Relaxed structures: Cmcm CaSO4(010) on Cmcm InI(010)

1 cell of CaSO4(010) on 2 of InI(010), with [001] along [101]; the film is strained by −1.4% and −4.3% in the plane and +2.0% along its normal. The learned potential PET-MAD placed the film on the substrate, for up to three pairs of terminations. DFT then relaxed up to 6 Å on each side of the interface, with the rest of the substrate held and the rest of the film rigid, and the same atoms of each slab alone.

The interface (12 Ca, 16 I, 16 In, 48 O and 12 S atoms), relaxed in r2SCAN+rVV10:
104
Lattice="4.711 4.8519 0 -4.711 4.8519 0 0 0 57.6" pbc="T T F"
In -3.525 4.851 6.881
In 1.186 4.851 6.881
I -1.167 2.431 7.454
I -1.167 7.283 7.454
I -3.53 4.852 10.089
I 1.181 4.852 10.089
In -1.184 2.416 10.669
In -1.184 7.268 10.669
In 1.178 2.426 13.184
In 1.178 7.278 13.184
I -1.178 4.852 13.772
I 3.533 4.852 13.772
I 1.178 2.426 16.392
I 1.178 7.278 16.392
In -1.178 4.852 16.98
In 3.533 4.852 16.98
In -3.533 4.852 19.498
In 1.178 4.852 19.498
I -1.178 2.426 20.087
I -1.178 7.278 20.087
I -3.533 4.852 22.706
I 1.178 4.852 22.706
In -1.178 2.426 23.294
In -1.178 7.278 23.294
In 1.185 2.438 25.857
In 1.211 7.343 25.889
I -1.125 4.907 26.259
I 3.523 4.867 26.481
I 1.326 7.464 29.104
I 1.191 2.415 29.197
In -1.063 4.949 29.468
In 3.527 4.823 29.676
O -2.667 5.103 31.949
O -0.932 3.414 31.97
Ca 0.657 1.93 32.773
S -1.802 4.266 32.784
O 2.384 3.336 33.103
O 3.758 5.276 33.185
O -2.635 3.433 33.692
O -0.971 5.132 33.67
S 2.994 4.332 33.997
Ca 0.511 6.748 34.215
O 1.977 5.05 34.805
O -0.833 8.493 34.983
O -0.201 2.765 35.057
O -3.27 5.916 35.078
S 0.608 1.914 35.945
Ca -1.776 4.3 35.906
O -0.298 5.95 36.334
O 1.462 7.5 36.316
O -0.249 1.103 36.832
O 1.434 2.729 36.855
Ca 2.962 4.329 37.213
S 0.586 6.733 37.221
O 1.371 5.853 38.092
O -0.189 7.626 38.089
O -0.987 3.428 38.23
O -2.55 5.201 38.229
Ca 0.591 1.893 39.084
S -1.76 4.319 39.103
O 2.073 3.537 39.477
O 3.822 5.097 39.476
O -2.641 3.543 39.991
O -0.885 5.095 39.996
S 2.947 4.316 40.367
Ca 0.594 6.743 40.387
O 2.166 5.2 41.24
O -0.984 8.279 41.243
O -0.195 2.775 41.38
O -3.343 5.854 41.381
Ca -1.765 4.319 42.236
S 0.596 1.893 42.254
O -0.283 5.963 42.629
O 1.466 7.523 42.627
O -0.286 1.117 43.142
O 1.471 2.669 43.147
Ca 2.95 4.317 43.538
S 0.591 6.742 43.518
O 1.371 5.853 44.395
O -0.189 7.626 44.392
O -0.987 3.428 44.533
O -2.55 5.201 44.532
Ca 0.589 1.892 45.414
S -1.768 4.315 45.401
O 2.116 3.488 45.788
O 3.782 5.135 45.788
O -2.645 3.535 46.298
O -0.892 5.097 46.295
S 2.948 4.312 46.679
Ca 0.593 6.738 46.759
O 2.12 5.155 47.56
O -0.935 8.322 47.561
O -0.323 2.642 47.719
O -3.209 5.991 47.719
Ca -1.767 4.315 48.413
S 0.59 1.89 48.623
O -0.254 5.899 49.009
O 1.441 7.573 49.011
O -0.15 0.962 49.48
O 1.328 2.818 49.481
Ca 2.947 4.316 49.794
S 0.591 6.738 49.918
O 1.445 5.871 50.731
O -0.268 7.608 50.724

The strained slab of Cmcm CaSO4(010) alone (12 Ca, 48 O and 12 S atoms), relaxed in r2SCAN+rVV10:
72
Lattice="4.711 4.8519 0 -4.711 4.8519 0 0 0 32" pbc="T T F"
O -0.881 3.468 6.602
O -2.609 5.192 6.602
S -1.745 4.33 7.41
Ca 0.613 1.907 7.535
O 2.252 3.385 7.843
O 3.692 5.273 7.843
O -2.586 3.489 8.322
O -0.905 5.171 8.322
S 2.97 4.33 8.699
Ca 0.61 6.756 8.897
O 2.043 5.066 9.6
O -0.817 8.449 9.606
O -0.211 2.755 9.758
O -3.276 5.912 9.76
S 0.612 1.908 10.642
Ca -1.747 4.331 10.559
O -0.265 5.975 11.011
O 1.49 7.532 11.01
O -0.229 1.092 11.535
O 1.451 2.725 11.535
Ca 2.97 4.332 11.898
S 0.612 6.755 11.908
O 1.392 5.869 12.78
O -0.169 7.642 12.777
O -0.967 3.444 12.918
O -2.53 5.216 12.917
Ca 0.612 1.908 13.773
S -1.739 4.335 13.791
O 2.093 3.552 14.165
O 3.843 5.112 14.164
O -2.621 3.558 14.679
O -0.864 5.111 14.684
S 2.967 4.331 15.055
Ca 0.615 6.759 15.075
O 2.187 5.216 15.928
O -0.964 8.295 15.931
O -0.174 2.79 16.068
O -3.322 5.87 16.069
S 0.616 1.909 16.942
Ca -1.744 4.334 16.924
O -0.262 5.978 17.317
O 1.487 7.538 17.316
O -0.265 1.132 17.83
O 1.491 2.685 17.835
Ca 2.971 4.333 18.227
S 0.612 6.758 18.206
O 1.392 5.869 19.083
O -0.169 7.642 19.08
O -0.967 3.444 19.221
O -2.53 5.216 19.22
Ca 0.609 1.907 20.102
S -1.748 4.331 20.089
O 2.136 3.503 20.476
O 3.802 5.151 20.476
O -2.624 3.55 20.986
O -0.871 5.113 20.983
S 2.969 4.327 21.367
Ca 0.613 6.753 21.447
O 2.14 5.17 22.248
O -0.914 8.338 22.249
O -0.302 2.657 22.407
O -3.188 6.007 22.407
Ca -1.747 4.331 23.101
S 0.611 1.906 23.311
O -0.234 5.915 23.697
O 1.462 7.589 23.699
O -0.129 0.978 24.168
O 1.348 2.834 24.169
Ca 2.968 4.331 24.482
S 0.611 6.753 24.606
O 1.466 5.886 25.419
O -0.248 7.623 25.412
